Relaxed crystal structures

ZrPtAl (P-62c), relaxed in r2SCAN:
{"group": "P-62c", "cell": {"a": 7.121, "c": 7.266}, "sites": [["Zr", "6h", 0.6054, 0.5868, 0.25], ["Pt", "4f", "1/3", "2/3", 0.0265], ["Pt", "2b", 0, 0, 0.25], ["Al", "6g", 0.7429, 0, 0]]}

ZrPtAl (P-6m2), relaxed in r2SCAN:
{"group": "P-6m2", "cell": {"a": 4.31, "c": 6.674}, "sites": [["Zr", "1a", 0, 0, 0], ["Zr", "1b", 0, 0, 0.5], ["Pt", "2h", "1/3", "2/3", 0.2782], ["Al", "2i", "2/3", "1/3", 0.2269]]}

ZrPtCu (Pnma), relaxed in r2SCAN:
{"group": "Pnma", "cell": {"a": 6.619, "b": 3.701, "c": 8.094}, "sites": [["Zr", "4c", -0.061, 0.25, 0.2037], ["Cu", "4c", 0.2599, 0.25, 0.612], ["Pt", "4c", 0.3466, 0.25, 0.9185]]}

ZrPtBe (P-62m), relaxed in r2SCAN:
{"group": "P-62m", "cell": {"a": 6.517, "c": 3.648}, "sites": [["Zr", "3g", 0.5798, 0, 0.5], ["Pt", "3f", 0.249, 0, 0], ["Be", "2c", "1/3", "2/3", 0], ["Be", "1b", 0, 0, 0.5]]}

ZrPtSn (Pnma), relaxed in r2SCAN:
{"group": "Pnma", "cell": {"a": 6.863, "b": 4.218, "c": 8.326}, "sites": [["Zr", "4c", 0.0098, 0.25, 0.17], ["Sn", "4c", 0.1578, 0.25, 0.5853], ["Pt", "4c", 0.2537, 0.25, 0.8992]]}

ZrPtSn (P-62c), relaxed in r2SCAN:
{"group": "P-62c", "cell": {"a": 7.366, "c": 7.522}, "sites": [["Zr", "6h", 0.624, 0.5912, 0.25], ["Pt", "4f", "1/3", "2/3", 0.057], ["Pt", "2b", 0, 0, 0.25], ["Sn", "6g", 0.7278, 0, 0]]}
